Relaxed structures from a DFT study of Sc on Cu's site at the coherent twin boundary on (111) in Cu (Fm-3m)

They can include metastable forms and reference structures, such as a clean host or a free molecule. Learned potentials proposed many of the starting structures, and made any amorphous part.

A guest at one site (Cu191Sc), relaxed in r2SCAN:
192
Lattice="7.5852 -4.3793 0 0 8.7586 0 0 0 33.0426" pbc="T T T"
Cu 5.057 -2.92 2.042
Cu 7.584 -2.917 2.033
Cu 3.791 -0.732 2.033
Cu 6.311 -0.724 2.029
Cu 2.528 1.46 2.022
Cu 5.058 1.462 2.033
Cu 1.262 3.649 2.033
Cu 3.795 3.649 2.033
Cu 6.331 3.655 2.029
Cu 0 5.839 2.042
Cu 2.528 5.827 2.029
Cu 1.266 8.027 2.033
Cu 6.33 -3.644 4.107
Cu 5.047 -1.455 4.107
Cu 7.561 -1.446 4.073
Cu 1.264 0.73 4.079
Cu 3.793 0.73 4.079
Cu 6.312 0.736 4.107
Cu 2.528 2.92 4.079
Cu 5.081 2.933 4.073
Cu 1.264 5.099 4.107
Cu 3.793 5.099 4.107
Cu 0.009 7.304 4.107
Cu 2.528 7.271 4.073
Cu 2.528 -0.047 6.099
Cu 1.223 2.213 6.099
Cu 3.834 2.213 6.099
Cu 6.302 -2.172 6.165
Cu 0.029 0.017 6.189
Cu 5.028 0.017 6.189
Cu 7.56 0.008 6.165
Cu 6.34 2.207 6.165
Cu 2.528 4.346 6.189
Cu 5.082 4.387 6.165
Cu 1.27 6.544 6.165
Cu 3.787 6.544 6.165
Cu 5.057 -2.92 8.255
Cu 7.509 -2.895 8.255
Cu 3.809 -0.808 8.255
Cu 6.303 -0.72 8.255
Sc 2.528 1.46 8.255
Cu 5.133 1.484 8.255
Cu 1.205 3.703 8.255
Cu 3.852 3.703 8.255
Cu 6.338 3.659 8.255
Cu 0 5.839 8.255
Cu 2.528 5.819 8.255
Cu 1.247 7.951 8.255
Cu 6.302 -2.172 10.345
Cu 0.029 0.017 10.321
Cu 5.028 0.017 10.321
Cu 7.56 0.008 10.345
Cu 6.34 2.207 10.345
Cu 2.528 4.346 10.321
Cu 5.082 4.387 10.345
Cu 1.27 6.544 10.345
Cu 3.787 6.544 10.345
Cu 2.528 -0.047 10.411
Cu 1.223 2.213 10.411
Cu 3.834 2.213 10.411
Cu 6.33 -3.644 12.403
Cu 5.047 -1.455 12.403
Cu 7.561 -1.446 12.438
Cu 1.264 0.73 12.431
Cu 3.793 0.73 12.431
Cu 6.312 0.736 12.403
Cu 2.528 2.92 12.431
Cu 5.081 2.933 12.438
Cu 1.264 5.099 12.403
Cu 3.793 5.099 12.403
Cu 0.009 7.304 12.403
Cu 2.528 7.271 12.438
Cu 5.057 -2.92 14.468
Cu 7.584 -2.917 14.477
Cu 3.791 -0.732 14.477
Cu 6.311 -0.724 14.481
Cu 2.528 1.46 14.488
Cu 5.058 1.462 14.477
Cu 1.262 3.649 14.477
Cu 3.795 3.649 14.477
Cu 6.331 3.655 14.481
Cu 0 5.839 14.468
Cu 2.528 5.827 14.481
Cu 1.266 8.027 14.477
Cu 3.792 -2.19 16.534
Cu 6.321 -2.189 16.534
Cu 0.003 0.002 16.539
Cu 2.528 -0.002 16.539
Cu 5.053 0.002 16.539
Cu 1.263 2.19 16.539
Cu 3.794 2.19 16.539
Cu 6.321 2.19 16.534
Cu -0.001 4.379 16.534
Cu 2.528 4.375 16.539
Cu 5.057 4.379 16.534
Cu 1.264 6.568 16.534
Cu 6.321 -3.65 18.594
Cu 2.528 -1.46 18.597
Cu 5.057 -1.46 18.594
Cu 1.265 0.73 18.598
Cu 3.792 0.73 18.598
Cu 6.321 0.73 18.594
Cu -0.001 2.92 18.597
Cu 2.528 2.919 18.598
Cu 5.057 2.92 18.597
Cu 1.265 5.109 18.594
Cu 3.792 5.109 18.594
Cu 0 7.299 18.594
Cu 5.057 -2.92 20.653
Cu 1.264 -0.73 20.654
Cu 3.793 -0.73 20.654
Cu 6.32 -0.729 20.655
Cu 0 1.459 20.654
Cu 2.528 1.46 20.657
Cu 5.057 1.459 20.654
Cu 1.265 3.65 20.654
Cu 3.792 3.65 20.654
Cu 6.322 3.65 20.655
Cu 0 5.839 20.653
Cu 2.528 5.838 20.655
Cu 3.793 -2.19 22.712
Cu 6.32 -2.19 22.712
Cu 0 0 22.714
Cu 2.528 -0.001 22.713
Cu 5.057 0 22.714
Cu 1.263 2.19 22.713
Cu 3.793 2.19 22.713
Cu 6.322 2.189 22.712
Cu 0 4.38 22.712
Cu 2.528 4.379 22.714
Cu 5.057 4.38 22.712
Cu 1.264 6.569 22.712
Cu 6.321 -3.65 24.776
Cu 2.528 -1.461 24.776
Cu 5.057 -1.46 24.776
Cu 1.265 0.73 24.776
Cu 3.792 0.73 24.776
Cu 6.321 0.73 24.776
Cu -0.001 2.92 24.776
Cu 2.528 2.919 24.776
Cu 5.058 2.92 24.776
Cu 1.264 5.11 24.776
Cu 3.792 5.11 24.776
Cu 0 7.299 24.776
Cu 3.793 -2.19 26.841
Cu 6.32 -2.19 26.841
Cu 0 0 26.839
Cu 2.528 -0.001 26.84
Cu 5.057 0 26.839
Cu 1.263 2.19 26.84
Cu 3.793 2.19 26.84
Cu 6.322 2.189 26.841
Cu 0 4.38 26.841
Cu 2.528 4.379 26.839
Cu 5.057 4.38 26.841
Cu 1.264 6.569 26.841
Cu 5.057 -2.92 28.9
Cu 1.264 -0.73 28.898
Cu 3.793 -0.73 28.898
Cu 6.32 -0.729 28.898
Cu 0 1.459 28.898
Cu 2.528 1.46 28.896
Cu 5.057 1.459 28.898
Cu 1.265 3.65 28.898
Cu 3.792 3.65 28.898
Cu 6.322 3.65 28.898
Cu 0 5.839 28.9
Cu 2.528 5.838 28.898
Cu 6.321 -3.65 30.959
Cu 2.528 -1.46 30.956
Cu 5.057 -1.46 30.959
Cu 1.265 0.73 30.955
Cu 3.792 0.73 30.955
Cu 6.321 0.73 30.959
Cu -0.001 2.92 30.956
Cu 2.528 2.919 30.955
Cu 5.057 2.92 30.956
Cu 1.265 5.109 30.959
Cu 3.792 5.109 30.959
Cu 0 7.299 30.959
Cu 3.792 -2.19 33.018
Cu 6.321 -2.189 33.018
Cu 0.003 0.002 33.014
Cu 2.528 -0.002 33.013
Cu 5.053 0.002 33.014
Cu 1.263 2.19 33.013
Cu 3.794 2.19 33.013
Cu 6.321 2.19 33.018
Cu -0.001 4.379 33.018
Cu 2.528 4.375 33.014
Cu 5.057 4.379 33.018
Cu 1.264 6.568 33.018

A guest at one site (Cu191Sc), relaxed in r2SCAN:
192
Lattice="7.5852 -4.3793 0 0 8.7586 0 0 0 33.0426" pbc="T T T"
Cu 5.034 -2.906 2.01
Cu 1.264 -0.73 2.019
Cu 3.786 -0.725 2.042
Cu 6.32 -0.739 2.042
Cu 0 1.46 2.019
Cu 2.552 1.473 2.01
Cu 5.065 1.463 2.042
Cu 1.265 3.641 2.042
Cu 6.321 3.649 2.019
Cu 3.8 3.655 2.042
Cu 0 5.812 2.01
Cu 2.52 5.842 2.042
Cu 6.28 -3.626 4.041
Cu 1.305 0.753 4.041
Cu 0 7.252 4.041
Cu 5.037 -1.452 4.103
Cu 2.507 -1.447 4.119
Cu 3.809 0.743 4.103
Cu 6.324 0.709 4.103
Cu 0 2.895 4.119
Cu 2.548 2.927 4.103
Cu 5.078 2.932 4.119
Cu 1.261 5.088 4.103
Cu 3.776 5.123 4.103
Cu 3.792 -2.189 6.187
Cu 6.283 -2.126 6.186
Sc 0 0 6.198
Cu 2.602 0.001 6.186
Cu 5.057 0 6.184
Cu 6.285 2.125 6.186
Cu 3.793 2.19 6.187
Cu 1.302 2.253 6.186
Cu 0 4.378 6.187
Cu 2.528 4.379 6.184
Cu 4.983 4.381 6.186
Cu 1.3 6.504 6.186
Cu 5.078 -2.932 8.265
Cu 1.312 -0.757 8.337
Cu 3.809 -0.74 8.273
Cu 6.321 -0.71 8.273
Cu 2.507 1.447 8.265
Cu 0 1.515 8.337
Cu 5.04 1.45 8.273
Cu 3.776 3.639 8.273
Cu 6.273 3.622 8.337
Cu 1.264 3.669 8.273
Cu 2.545 5.829 8.273
Cu 0 5.864 8.265
Cu 3.788 -2.187 10.341
Cu 5.057 0 10.345
Cu 3.797 2.192 10.341
Cu 0 4.374 10.341
Cu 2.528 4.379 10.345
Cu 6.308 -2.182 10.364
Cu 0 0 10.353
Cu 2.541 0.007 10.364
Cu 1.277 2.197 10.364
Cu 6.321 2.175 10.364
Cu 5.044 4.387 10.364
Cu 1.264 6.554 10.364
Cu 6.321 -3.649 12.413
Cu 2.526 -1.458 12.411
Cu 5.051 -1.458 12.413
Cu 1.264 0.73 12.413
Cu 3.797 0.734 12.413
Cu 6.323 0.724 12.413
Cu 0 2.916 12.411
Cu 2.534 2.921 12.413
Cu 5.059 2.921 12.411
Cu 1.263 5.103 12.413
Cu 3.788 5.114 12.413
Cu 0 7.298 12.413
Cu 5.057 -2.92 14.471
Cu 1.264 -0.73 14.472
Cu 3.791 -0.729 14.472
Cu 6.321 -0.732 14.472
Cu 0 1.46 14.472
Cu 2.528 1.46 14.471
Cu 5.059 1.461 14.472
Cu 1.264 3.647 14.472
Cu 6.321 3.65 14.472
Cu 3.795 3.65 14.472
Cu 0 5.839 14.471
Cu 2.527 5.84 14.472
Cu 3.793 -2.19 16.531
Cu 6.321 -2.19 16.532
Cu 0 0 16.53
Cu 2.528 0 16.532
Cu 5.057 0 16.528
Cu 1.264 2.189 16.532
Cu 3.793 2.19 16.531
Cu 6.321 2.19 16.532
Cu 0 4.379 16.531
Cu 2.528 4.379 16.528
Cu 5.057 4.379 16.532
Cu 1.264 6.57 16.532
Cu 6.321 -3.65 18.59
Cu 2.528 -1.46 18.59
Cu 5.057 -1.459 18.589
Cu 1.264 0.73 18.59
Cu 3.793 0.729 18.589
Cu 6.32 0.73 18.589
Cu 0 2.919 18.59
Cu 2.528 2.92 18.589
Cu 5.057 2.92 18.59
Cu 1.265 5.109 18.589
Cu 3.792 5.108 18.589
Cu 0 7.299 18.59
Cu 5.057 -2.92 20.648
Cu 1.264 -0.73 20.649
Cu 3.793 -0.73 20.65
Cu 6.321 -0.729 20.65
Cu 0 1.46 20.649
Cu 2.528 1.46 20.648
Cu 5.056 1.459 20.65
Cu 1.264 3.65 20.65
Cu 3.792 3.649 20.65
Cu 6.321 3.649 20.649
Cu 0 5.84 20.648
Cu 2.529 5.839 20.65
Cu 3.793 -2.19 22.708
Cu 6.321 -2.189 22.707
Cu 0 0 22.707
Cu 2.529 0 22.707
Cu 5.057 0 22.708
Cu 1.264 2.19 22.707
Cu 3.792 2.189 22.708
Cu 6.321 2.189 22.707
Cu 0 4.38 22.708
Cu 2.528 4.379 22.708
Cu 5.056 4.379 22.707
Cu 1.264 6.569 22.707
Cu 6.32 -3.649 24.771
Cu 2.528 -1.46 24.77
Cu 5.057 -1.459 24.772
Cu 1.265 0.73 24.771
Cu 3.793 0.729 24.772
Cu 6.32 0.73 24.772
Cu 0 2.92 24.77
Cu 2.528 2.92 24.772
Cu 5.057 2.919 24.77
Cu 1.265 5.109 24.772
Cu 3.792 5.109 24.772
Cu 0 7.298 24.771
Cu 3.792 -2.189 26.835
Cu 6.321 -2.189 26.835
Cu 0 0 26.831
Cu 2.529 0 26.835
Cu 5.057 0 26.837
Cu 1.264 2.19 26.835
Cu 3.793 2.19 26.835
Cu 6.32 2.19 26.835
Cu 0 4.379 26.835
Cu 2.528 4.379 26.837
Cu 5.057 4.379 26.835
Cu 1.265 6.569 26.835
Cu 5.056 -2.919 28.892
Cu 1.263 -0.729 28.891
Cu 3.792 -0.73 28.895
Cu 6.321 -0.73 28.895
Cu 0 1.458 28.891
Cu 2.529 1.46 28.892
Cu 5.057 1.46 28.895
Cu 1.264 3.65 28.895
Cu 3.793 3.649 28.895
Cu 6.322 3.65 28.891
Cu 0 5.839 28.892
Cu 2.529 5.839 28.895
Cu 6.32 -3.649 30.951
Cu 2.525 -1.458 30.95
Cu 5.056 -1.46 30.955
Cu 1.265 0.73 30.951
Cu 3.793 0.73 30.955
Cu 6.321 0.729 30.955
Cu 0 2.916 30.95
Cu 2.529 2.919 30.955
Cu 5.06 2.922 30.95
Cu 1.264 5.109 30.955
Cu 3.792 5.11 30.955
Cu 0 7.298 30.951
Cu 3.782 -2.184 33.008
Cu 6.319 -2.19 33.013
Cu 0 0 33.004
Cu 2.529 0.002 33.013
Cu 5.057 0 33.018
Cu 1.266 2.189 33.013
Cu 3.803 2.195 33.008
Cu 6.322 2.188 33.013
Cu 0 4.368 33.008
Cu 2.528 4.379 33.018
Cu 5.056 4.381 33.013
Cu 1.263 6.567 33.013

A guest at one site (Cu191Sc), relaxed in r2SCAN:
192
Lattice="7.5852 -4.3793 0 0 8.7586 0 0 0 33.0426" pbc="T T T"
Cu 5.04 -2.906 2.039
Cu 7.544 -2.896 1.973
Cu 6.301 -0.722 2.039
Cu 2.57 1.484 1.973
Cu 5.073 1.473 2.039
Cu 3.812 3.657 2.039
Cu 0.003 5.818 2.039
Cu 2.525 5.818 2.039
Cu 1.264 7.981 1.973
Cu 3.771 -0.717 2.054
Cu 1.264 3.625 2.054
Cu 6.342 3.662 2.054
Cu 5.057 -1.46 4.123
Cu 7.548 -1.396 4.123
Sc 1.264 0.73 4.122
Cu 3.866 0.73 4.123
Cu 6.321 0.73 4.123
Cu 5.057 2.92 4.123
Cu 7.549 2.856 4.123
Cu 2.565 2.983 4.123
Cu 1.264 5.109 4.123
Cu 3.793 5.109 4.123
Cu 6.247 5.109 4.123
Cu 2.565 7.235 4.123
Cu 3.812 -2.197 6.206
Cu 6.342 -2.202 6.191
Cu 5.073 -0.013 6.206
Cu 3.772 2.177 6.191
Cu 6.301 2.182 6.206
Cu 0.003 4.4 6.206
Cu 2.525 4.4 6.206
Cu 5.04 4.366 6.206
Cu 1.264 6.593 6.191
Cu 2.571 -0.024 6.27
Cu 1.264 2.238 6.27
Cu 7.543 4.355 6.27
Cu 1.264 -0.73 8.295
Cu 3.816 -0.744 8.305
Cu 6.329 -0.732 8.273
Cu 0 1.46 8.295
Cu 2.528 1.46 8.295
Cu 5.051 1.454 8.273
Cu 7.583 1.468 8.273
Cu 3.785 3.647 8.273
Cu 6.297 3.636 8.305
Cu 1.264 3.677 8.305
Cu 2.53 5.847 8.273
Cu 5.063 5.833 8.273
Cu 6.319 -2.188 10.345
Cu 3.795 2.191 10.345
Cu 1.264 6.566 10.345
Cu 2.531 -0.001 10.352
Cu 5.061 0.003 10.351
Cu 7.58 0.002 10.351
Cu 1.264 2.192 10.352
Cu 6.321 2.184 10.351
Cu 2.533 4.382 10.351
Cu 5.052 4.382 10.351
Cu 7.583 4.378 10.352
Cu 3.792 6.564 10.351
Cu 6.321 -3.648 12.408
Cu 5.055 -1.459 12.405
Cu 7.584 -1.46 12.408
Cu 1.264 0.73 12.408
Cu 3.792 0.731 12.408
Cu 6.321 0.73 12.413
Cu 2.529 2.919 12.408
Cu 5.058 2.92 12.405
Cu 1.264 5.108 12.405
Cu 3.793 5.109 12.413
Cu 0.001 7.298 12.408
Cu 2.527 7.298 12.408
Cu 5.057 -2.918 14.467
Cu 1.264 -0.729 14.468
Cu 3.792 -0.73 14.467
Cu 6.32 -0.731 14.467
Cu 0 1.46 14.468
Cu 2.528 1.46 14.468
Cu 5.056 1.461 14.467
Cu 1.264 3.649 14.467
Cu 3.794 3.649 14.467
Cu 6.322 3.65 14.467
Cu 0.001 5.839 14.467
Cu 2.527 5.839 14.467
Cu 3.792 -2.19 16.526
Cu 6.322 -2.19 16.527
Cu 0 0 16.527
Cu 2.528 0 16.527
Cu 5.057 0.001 16.526
Cu 1.264 2.19 16.527
Cu 3.792 2.189 16.527
Cu 6.322 2.189 16.526
Cu -0.001 4.379 16.526
Cu 2.529 4.379 16.526
Cu 5.057 4.38 16.526
Cu 1.264 6.57 16.527
Cu 6.321 -3.649 18.586
Cu 2.528 -1.46 18.586
Cu 5.057 -1.46 18.583
Cu 1.264 0.73 18.585
Cu 3.792 0.73 18.586
Cu 6.321 0.73 18.586
Cu 0 2.919 18.586
Cu 2.528 2.919 18.586
Cu 5.057 2.92 18.583
Cu 1.264 5.109 18.583
Cu 3.793 5.109 18.586
Cu 0 7.299 18.586
Cu 5.057 -2.919 20.644
Cu 1.264 -0.73 20.644
Cu 3.793 -0.73 20.644
Cu 6.321 -0.73 20.644
Cu 0 1.46 20.644
Cu 2.528 1.46 20.644
Cu 5.057 1.46 20.644
Cu 3.793 3.649 20.644
Cu 6.32 3.649 20.644
Cu 1.264 3.65 20.644
Cu 0.001 5.839 20.644
Cu 2.528 5.839 20.644
Cu 3.793 -2.19 22.702
Cu 6.322 -2.19 22.703
Cu 2.529 -0.001 22.701
Cu 5.057 0 22.702
Cu 1.264 2.191 22.701
Cu 3.792 2.189 22.703
Cu 6.321 2.189 22.702
Cu 0 4.379 22.702
Cu 2.529 4.379 22.702
Cu 5.056 4.38 22.702
Cu 7.584 4.379 22.701
Cu 1.264 6.57 22.703
Cu 6.321 -3.65 24.766
Cu 2.529 -1.46 24.766
Cu 5.057 -1.46 24.765
Cu 1.264 0.73 24.762
Cu 3.793 0.729 24.766
Cu 6.321 0.73 24.768
Cu 0 2.92 24.766
Cu 2.528 2.92 24.766
Cu 5.057 2.92 24.765
Cu 1.264 5.109 24.765
Cu 3.793 5.109 24.768
Cu -0.001 7.299 24.766
Cu 3.793 -2.189 26.831
Cu 6.321 -2.189 26.828
Cu 0.001 0.001 26.827
Cu 2.527 0.001 26.827
Cu 5.057 0 26.831
Cu 1.264 2.188 26.827
Cu 3.793 2.19 26.828
Cu 6.321 2.19 26.831
Cu 0 4.38 26.831
Cu 2.528 4.38 26.831
Cu 5.057 4.379 26.831
Cu 1.264 6.569 26.828
Cu 5.057 -2.919 28.89
Cu 7.584 -2.919 28.886
Cu 3.789 -0.728 28.885
Cu 6.32 -0.73 28.89
Cu 2.529 1.46 28.886
Cu 5.057 1.46 28.89
Cu 1.264 3.645 28.885
Cu 3.793 3.649 28.89
Cu 6.325 3.651 28.885
Cu 0 5.839 28.89
Cu 2.528 5.839 28.89
Cu 1.264 8.028 28.886
Cu 6.32 -3.647 30.948
Cu 5.046 -1.454 30.943
Cu 7.583 -1.46 30.948
Cu 1.264 0.73 30.938
Cu 3.794 0.732 30.948
Cu 2.531 2.919 30.948
Cu 5.067 2.926 30.943
Cu 1.264 5.097 30.943
Cu 0.002 7.297 30.948
Cu 2.527 7.297 30.948
Cu 6.321 0.73 30.954
Cu 3.793 5.109 30.954
Cu 6.297 -2.176 32.987
Cu 0 0 32.995
Cu 2.529 0 32.995
Cu 5.05 0.006 33.02
Cu 7.584 -0.009 33.02
Cu 1.264 2.19 32.995
Cu 3.817 2.204 32.987
Cu 6.329 2.193 33.02
Cu 2.53 4.37 33.02
Cu 5.064 4.385 33.02
Cu 1.264 6.541 32.987
Cu 3.784 6.572 33.02

A guest at one site (Cu191Sc), relaxed in r2SCAN:
192
Lattice="7.5852 -4.3793 0 0 8.7586 0 0 0 33.0426" pbc="T T T"
Cu 5.057 -2.92 2.059
Cu 7.511 -2.919 2.059
Cu 3.829 -0.794 2.059
Cu 6.321 -0.73 2.059
Sc 2.528 1.46 2.059
Cu 5.131 1.46 2.059
Cu 6.321 3.649 2.059
Cu 1.227 3.713 2.059
Cu 3.83 3.713 2.059
Cu 0 5.839 2.059
Cu 2.528 5.839 2.059
Cu 1.227 7.965 2.059
Cu 5.076 -1.467 4.142
Cu 2.528 -1.435 4.128
Cu 6.337 0.717 4.142
Cu 0.021 2.907 4.128
Cu 5.035 2.907 4.128
Cu 7.566 2.912 4.142
Cu 1.267 5.13 4.142
Cu 3.789 5.13 4.142
Cu 6.305 5.096 4.142
Cu 1.223 0.706 4.207
Cu 3.834 0.706 4.207
Cu 2.528 2.968 4.207
Cu 3.794 -2.181 6.204
Cu 6.328 -2.195 6.204
Cu 2.528 0 6.227
Cu 5.081 -0.014 6.236
Cu 1.264 2.19 6.227
Cu 3.793 2.19 6.227
Cu 6.314 2.184 6.204
Cu 0.008 4.376 6.204
Cu 2.528 4.407 6.236
Cu 5.049 4.376 6.204
Cu 7.561 4.365 6.236
Cu 1.263 6.578 6.204
Cu 5.057 -2.92 8.276
Cu 7.584 -2.922 8.279
Cu 3.795 -0.729 8.279
Cu 6.331 -0.736 8.286
Cu 2.528 1.46 8.289
Cu 5.058 1.458 8.279
Cu 6.311 3.644 8.286
Cu 1.266 3.651 8.279
Cu 3.791 3.651 8.279
Cu 0 5.839 8.276
Cu 2.528 5.851 8.286
Cu 1.262 8.029 8.279
Cu 3.794 -2.188 10.346
Cu 6.322 -2.192 10.346
Cu 2.528 -0.002 10.345
Cu 5.058 -0.001 10.343
Cu 1.263 2.19 10.345
Cu 3.794 2.19 10.345
Cu 6.32 2.188 10.346
Cu 0.002 4.38 10.346
Cu 2.528 4.38 10.343
Cu 5.055 4.38 10.346
Cu 7.584 4.379 10.343
Cu 1.263 6.57 10.346
Cu 2.528 -1.46 12.404
Cu 5.058 -1.459 12.403
Cu 1.264 0.73 12.403
Cu 3.793 0.73 12.403
Cu 6.321 0.729 12.403
Cu 0 2.92 12.404
Cu 2.528 2.92 12.403
Cu 5.057 2.92 12.404
Cu 7.584 2.92 12.403
Cu 1.265 5.11 12.403
Cu 3.792 5.11 12.403
Cu 6.321 5.108 12.403
Cu 5.057 -2.92 14.46
Cu 1.264 -0.73 14.462
Cu 3.792 -0.73 14.462
Cu 6.321 -0.73 14.463
Cu 0 1.46 14.462
Cu 2.528 1.46 14.463
Cu 5.057 1.46 14.462
Cu 1.264 3.649 14.462
Cu 3.793 3.649 14.462
Cu 6.321 3.65 14.463
Cu 0 5.839 14.46
Cu 2.528 5.839 14.463
Cu 3.793 -2.19 16.521
Cu 6.321 -2.19 16.521
Cu 0.001 0 16.521
Cu 2.528 -0.001 16.521
Cu 5.056 0 16.521
Cu 1.264 2.19 16.521
Cu 3.793 2.19 16.521
Cu 6.321 2.189 16.521
Cu 0 4.38 16.521
Cu 2.528 4.379 16.521
Cu 5.057 4.38 16.521
Cu 1.264 6.569 16.521
Cu 6.321 -3.65 18.58
Cu 5.057 -1.459 18.58
Cu 7.584 -1.459 18.58
Cu 1.264 0.73 18.58
Cu 3.792 0.73 18.58
Cu 6.321 0.729 18.58
Cu 2.528 2.919 18.58
Cu 5.058 2.92 18.58
Cu 1.265 5.109 18.58
Cu 3.792 5.109 18.58
Cu 0 7.299 18.58
Cu 2.528 7.298 18.58
Cu 5.057 -2.92 20.637
Cu 1.264 -0.73 20.638
Cu 3.793 -0.73 20.638
Cu 6.32 -0.73 20.641
Cu 0 1.46 20.638
Cu 2.528 1.46 20.639
Cu 5.057 1.46 20.638
Cu 1.264 3.649 20.638
Cu 3.793 3.649 20.638
Cu 6.322 3.65 20.641
Cu 0 5.839 20.637
Cu 2.528 5.838 20.641
Cu 3.794 -2.19 22.697
Cu 6.32 -2.191 22.697
Cu 0 0 22.698
Cu 2.528 0 22.696
Cu 5.056 0 22.698
Cu 1.264 2.19 22.696
Cu 3.793 2.19 22.696
Cu 6.321 2.189 22.697
Cu 0.001 4.38 22.697
Cu 2.528 4.379 22.698
Cu 5.056 4.38 22.697
Cu 1.263 6.569 22.697
Cu 6.321 -3.65 24.763
Cu 2.528 -1.46 24.759
Cu 5.057 -1.46 24.763
Cu 1.266 0.731 24.759
Cu 3.791 0.731 24.759
Cu 6.321 0.729 24.763
Cu 0 2.92 24.759
Cu 2.528 2.918 24.759
Cu 5.057 2.92 24.759
Cu 1.265 5.11 24.763
Cu 3.792 5.11 24.763
Cu 0 7.299 24.763
Cu 3.792 -2.19 26.827
Cu 6.321 -2.189 26.827
Cu 0.003 0.002 26.822
Cu 2.528 -0.001 26.823
Cu 5.053 0.002 26.822
Cu 1.263 2.19 26.823
Cu 3.794 2.19 26.823
Cu 6.321 2.19 26.827
Cu -0.001 4.379 26.827
Cu 2.528 4.375 26.822
Cu 5.057 4.379 26.827
Cu 1.265 6.569 26.827
Cu 5.057 -2.92 28.89
Cu 7.584 -2.917 28.884
Cu 3.791 -0.732 28.884
Cu 6.31 -0.724 28.879
Cu 2.528 1.46 28.874
Cu 5.058 1.462 28.884
Cu 1.262 3.649 28.884
Cu 3.795 3.649 28.884
Cu 6.331 3.655 28.879
Cu 0 5.839 28.89
Cu 2.528 5.827 28.879
Cu 1.266 8.027 28.884
Cu 7.561 -1.446 30.923
Cu 1.264 0.73 30.932
Cu 3.793 0.73 30.932
Cu 2.528 2.92 30.932
Cu 5.081 2.933 30.923
Cu 2.528 7.271 30.923
Cu 6.328 -3.644 30.956
Cu 5.048 -1.456 30.956
Cu 6.314 0.735 30.956
Cu 1.263 5.1 30.956
Cu 3.794 5.1 30.956
Cu 0.008 7.302 30.956
Cu 6.305 -2.176 33.018
Cu 0.022 0.012 33.032
Cu 2.528 -0.048 32.952
Cu 5.035 0.012 33.032
Cu 7.565 0.008 33.018
Cu 1.223 2.214 32.952
Cu 3.834 2.214 32.952
Cu 6.337 2.203 33.018
Cu 2.528 4.354 33.032
Cu 5.076 4.387 33.018
Cu 1.267 6.548 33.018
Cu 3.789 6.548 33.018
